Relaxed structures from a DFT study of interstitial H in MgO (Fm-3m)

They can include metastable forms and reference structures, such as a clean host or a free molecule. Learned potentials proposed many of the starting structures, and made any amorphous part.

A periodic cell (HMg80O80, charge -1), relaxed in r2SCAN:
161
Lattice="4.2038 8.4076 -8.4076 8.4076 8.4076 4.2038 8.4076 -8.4076 4.2038" pbc="T T T"
Mg 4.204 8.405 -8.405
Mg 4.214 6.314 -6.3
O 6.31 6.265 -6.348
Mg 6.325 8.389 -6.327
Mg 8.402 10.501 -6.295
O 8.408 12.6 -6.293
O 6.46 8.253 -4.359
O 8.396 2.099 -4.215
Mg 10.502 2.101 -4.21
O 2.112 4.205 -4.199
Mg 4.205 4.209 -4.203
O 6.305 4.197 -4.208
Mg 8.412 4.199 -4.209
O 10.511 4.198 -4.21
O 4.207 6.303 -4.202
Mg 6.323 6.286 -4.223
O 8.444 6.267 -4.21
Mg 10.511 6.3 -4.204
O 12.604 6.311 -4.205
Mg 8.427 8.39 -4.221
O 10.514 8.409 -4.204
Mg 12.604 8.408 -4.197
O 8.413 10.507 -4.2
Mg 10.506 10.512 -4.202
O 12.606 10.511 -4.203
O 10.513 12.613 -4.203
O 8.407 0 -2.107
Mg 10.52 0.008 -2.097
O 12.615 0.002 -2.107
O 2.112 2.099 -2.09
Mg 4.205 2.103 -2.098
O 6.304 2.102 -2.105
Mg 8.401 2.104 -2.112
O 10.468 2.105 -2.143
Mg 12.593 2.12 -2.121
O 14.713 2.098 -2.103
O 4.203 4.197 -2.097
Mg 6.303 4.209 -2.102
O 8.397 4.205 -2.106
Mg 10.502 4.208 -2.105
O 12.605 4.242 -2.138
Mg 14.705 4.194 -2.09
O 6.301 6.303 -2.102
Mg 8.396 6.315 -2.109
O 10.503 6.314 -2.102
Mg 12.606 6.31 -2.106
O 14.708 6.304 -2.091
Mg 16.811 6.294 -2.092
O 8.409 8.411 -2.101
Mg 10.501 8.409 -2.099
O 12.599 8.41 -2.091
Mg 14.703 8.405 -2.095
O 16.81 8.404 -2.094
Mg 8.428 10.528 -2.082
O 10.516 10.513 -2.097
Mg 12.609 10.511 -2.102
O 14.708 10.509 -2.102
Mg 10.518 12.623 -2.098
O 12.611 12.609 -2.103
Mg 14.715 12.604 -2.115
O 12.455 2.256 -0.155
Mg 6.31 -2.097 0.005
O 8.413 -2.094 0.001
Mg 10.52 -2.093 0.008
O 2.106 -0.004 -0.007
Mg 4.213 -0.003 -0.006
O 6.317 0.002 -0.01
Mg 8.415 0.002 -0.002
O 10.507 0.003 0
Mg 12.644 0.032 0.031
Mg 2.104 2.1 0.008
O 4.208 2.101 0
Mg 6.307 2.103 0.001
O 8.4 2.105 -0.004
Mg 10.488 2.12 -0.019
Mg 14.682 2.069 0.033
Mg 4.201 4.197 0.014
O 6.305 4.202 0.002
Mg 8.398 4.215 -0.003
O 10.467 4.244 -0.005
Mg 12.591 4.223 -0.018
O 14.712 4.206 0.004
Mg 16.809 4.195 0.011
Mg 6.295 6.314 -0.005
O 8.394 6.316 0.001
Mg 10.495 6.312 -0.002
O 12.606 6.312 0.001
Mg 14.712 6.3 0.002
O 16.816 6.307 0.001
Mg 18.919 6.306 0.002
Mg 8.396 8.416 -0.005
O 10.509 8.408 0.005
Mg 12.607 8.406 0.003
O 14.71 8.407 0.002
Mg 16.815 8.406 -0.001
O 18.916 8.405 -0.005
Mg 10.515 10.512 0.01
O 12.612 10.509 0.003
Mg 14.711 10.51 -0.003
H 13.662 1.05 1.051
Mg 6.306 -4.199 2.105
O 8.405 -4.209 2.109
Mg 10.504 -4.209 2.108
Mg 4.207 -2.107 2.096
O 6.312 -2.097 2.104
Mg 8.405 -2.107 2.103
O 10.472 -2.14 2.109
Mg 12.593 -2.122 2.122
O 4.244 -0.004 2.062
Mg 6.312 0.001 2.095
O 8.402 0.002 2.102
Mg 10.489 -0.018 2.12
Mg 14.68 0.032 2.072
O 6.31 2.104 2.102
Mg 8.41 2.104 2.101
O 10.503 2.099 2.098
Mg 12.641 2.069 2.069
Mg 6.303 4.203 2.105
O 8.403 4.205 2.102
Mg 10.514 4.195 2.092
O 12.612 4.206 2.098
Mg 14.733 4.223 2.12
O 16.857 4.244 2.107
O 6.305 6.304 2.107
Mg 8.404 6.306 2.1
O 10.507 6.307 2.102
Mg 12.612 6.3 2.1
O 14.717 6.312 2.102
Mg 16.828 6.312 2.104
O 18.929 6.316 2.102
O 8.407 8.405 2.107
Mg 10.508 8.406 2.104
O 12.614 8.407 2.101
Mg 14.717 8.406 2.1
O 12.456 -0.155 2.258
O 14.869 2.256 2.257
O 8.407 -6.308 4.199
Mg 8.406 -4.199 4.202
O 10.508 -4.212 4.21
Mg 10.505 -2.107 4.211
O 12.606 -2.142 4.247
O 10.468 -0.004 4.245
Mg 12.591 -0.019 4.225
O 14.709 0.002 4.21
Mg 10.514 2.093 4.194
O 12.611 2.098 4.206
Mg 14.731 2.12 4.224
O 16.855 2.105 4.245
Mg 8.409 4.203 4.202
O 10.508 4.193 4.192
Mg 12.619 4.194 4.193
O 14.719 4.242 4.241
Mg 16.821 4.208 4.208
O 8.407 6.304 4.2
Mg 10.512 6.294 4.195
O 12.615 6.304 4.194
Mg 14.712 -0.003 6.303
Mg 12.608 2.1 6.298
O 14.713 2.1 6.311
Mg 16.822 2.101 6.313
O 12.612 4.195 6.3
